Relaxed crystal structures

GaCl2F (Cmc21), relaxed in r2SCAN+rVV10:
{"group": "Cmc2_1", "cell": {"a": 12.904, "b": 6.901, "c": 4.788}, "sites": [["Ga", "4a", 0, 0.1765, 0.1755], ["F", "4a", 0, 0.0845, 0.5462], ["Cl", "8b", 0.1463, 0.2908, 0.0847]]}

GaCl2F (P-1), relaxed in r2SCAN+rVV10:
{"group": "P-1", "cell": {"a": 5.154, "b": 5.148, "c": 26.312, "alpha": 89.86, "beta": 84.54, "gamma": 90.55}, "sites": [["Ga", "1a", 0, 0, 0], ["Ga", "1e", 0.5, 0.5, 0], ["Ga", "2i", 0.1832, 0.2581, 0.1182], ["Ga", "2i", 0.1029, 0.7537, 0.2884], ["Ga", "2i", 0.0427, 0.7515, 0.4124], ["F", "2i", 0.2049, 0.3035, 0.9834], ["F", "2i", 0.6924, 0.1926, 0.0006], ["F", "2i", 0.0138, 0.0685, 0.0699], ["F", "2i", 0.3935, 0.4554, 0.0699], ["Cl", "2i", 0.9048, 0.5177, 0.1514], ["Cl", "2i", 0.4335, -0.0056, 0.1494], ["Cl", "2i", 0.8645, 0.0114, 0.2514], ["Cl", "2i", 0.3779, 0.4978, 0.2515], ["Cl", "2i", 0.2998, 0.9801, 0.3504], ["Cl", "2i", 0.8458, 0.5252, 0.3504], ["Cl", "2i", 0.7675, 0.0067, 0.4494], ["Cl", "2i", 0.2817, 0.495, 0.4495]]}

GaCl2F (P-1), relaxed in r2SCAN+rVV10:
{"group": "P-1", "cell": {"a": 5.072, "b": 5.166, "c": 65.029, "alpha": 89.42, "beta": 87.82, "gamma": 90.13}, "sites": [["Ga", "1a", 0, 0, 0], ["Ga", "1e", 0.5, 0.5, 0], ["Ga", "2i", 0.9692, 0.039, 0.0551], ["Ga", "2i", 0.4662, 0.5403, 0.0552], ["Ga", "2i", 0.6934, 0.8027, 0.1026], ["Ga", "2i", 0.6601, 0.2922, 0.1721], ["Ga", "2i", 0.6357, 0.2858, 0.2221], ["Ga", "2i", 0.601, 0.7765, 0.2932], ["Ga", "2i", 0.5766, 0.7701, 0.3432], ["Ga", "2i", 0.5418, 0.261, 0.4144], ["Ga", "2i", 0.5174, 0.2546, 0.4644], ["F", "2i", 0.1983, 0.3028, 0.9935], ["F", "2i", 0.6921, 0.197, 0.0059], ["F", "2i", 0.0951, 0.0278, 0.0276], ["F", "2i", 0.3749, 0.5128, 0.0275], ["F", "2i", 0.2698, 0.2365, 0.0618], ["F", "2i", 0.6653, 0.8434, 0.0484], ["F", "2i", 0.7756, 0.3428, 0.0503], ["F", "2i", 0.1556, 0.7323, 0.0603], ["F", "2i", 0.8576, 1.0281, 0.083], ["F", "2i", 0.5431, 0.5865, 0.083], ["Cl", "2i", 0.9625, 0.5467, 0.1157], ["Cl", "2i", 0.4125, 0.0526, 0.1162], ["Cl", "2i", 0.4092, 0.5518, 0.1569], ["Cl", "2i", 0.9262, 1.0365, 0.157], ["Cl", "2i", 0.8764, 0.5155, 0.1971], ["Cl", "2i", 0.4193, 0.0625, 0.1971], ["Cl", "2i", 0.3689, 0.5411, 0.2371], ["Cl", "2i", 0.8878, 1.0265, 0.2371], ["Cl", "2i", 0.3488, 0.0357, 0.2782], ["Cl", "2i", 0.8678, 0.5213, 0.2782], ["Cl", "2i", 0.8171, 1, 0.3182], ["Cl", "2i", 0.3605, 0.5466, 0.3182], ["Cl", "2i", 0.3097, 0.0254, 0.3583], ["Cl", "2i", 0.8287, 0.511, 0.3583], ["Cl", "2i", 0.2897, 0.5201, 0.3993], ["Cl", "2i", 0.8086, 1.0057, 0.3994], ["Cl", "2i", 0.7579, 0.4845, 0.4394], ["Cl", "2i", 0.3013, 0.0311, 0.4394], ["Cl", "2i", 0.2505, 0.5099, 0.4795], ["Cl", "2i", 0.7695, 0.9954, 0.4795]]}

GaCl2F (C2/m), relaxed in r2SCAN+rVV10:
{"group": "C2/m", "cell": {"a": 14.085, "b": 3.845, "c": 6.251, "beta": 95.24}, "sites": [["Ga", "4i", 0.0997, 0, 0.9068], ["Cl", "4i", 0.2239, 0, 0.7371], ["Cl", "4i", 0.0561, 0, 0.2541], ["F", "4i", 0.5909, 0, 0.9144]]}

GaCl2F (C2/m), relaxed in r2SCAN+rVV10:
{"group": "C2/m", "cell": {"a": 5.997, "b": 9.428, "c": 6.125, "beta": 107.59}, "sites": [["Ga", "4g", 0, 0.1618, 0], ["F", "4i", 0.1635, 0, 0.1706], ["Cl", "8j", 0.256, 0.324, 0.2364]]}
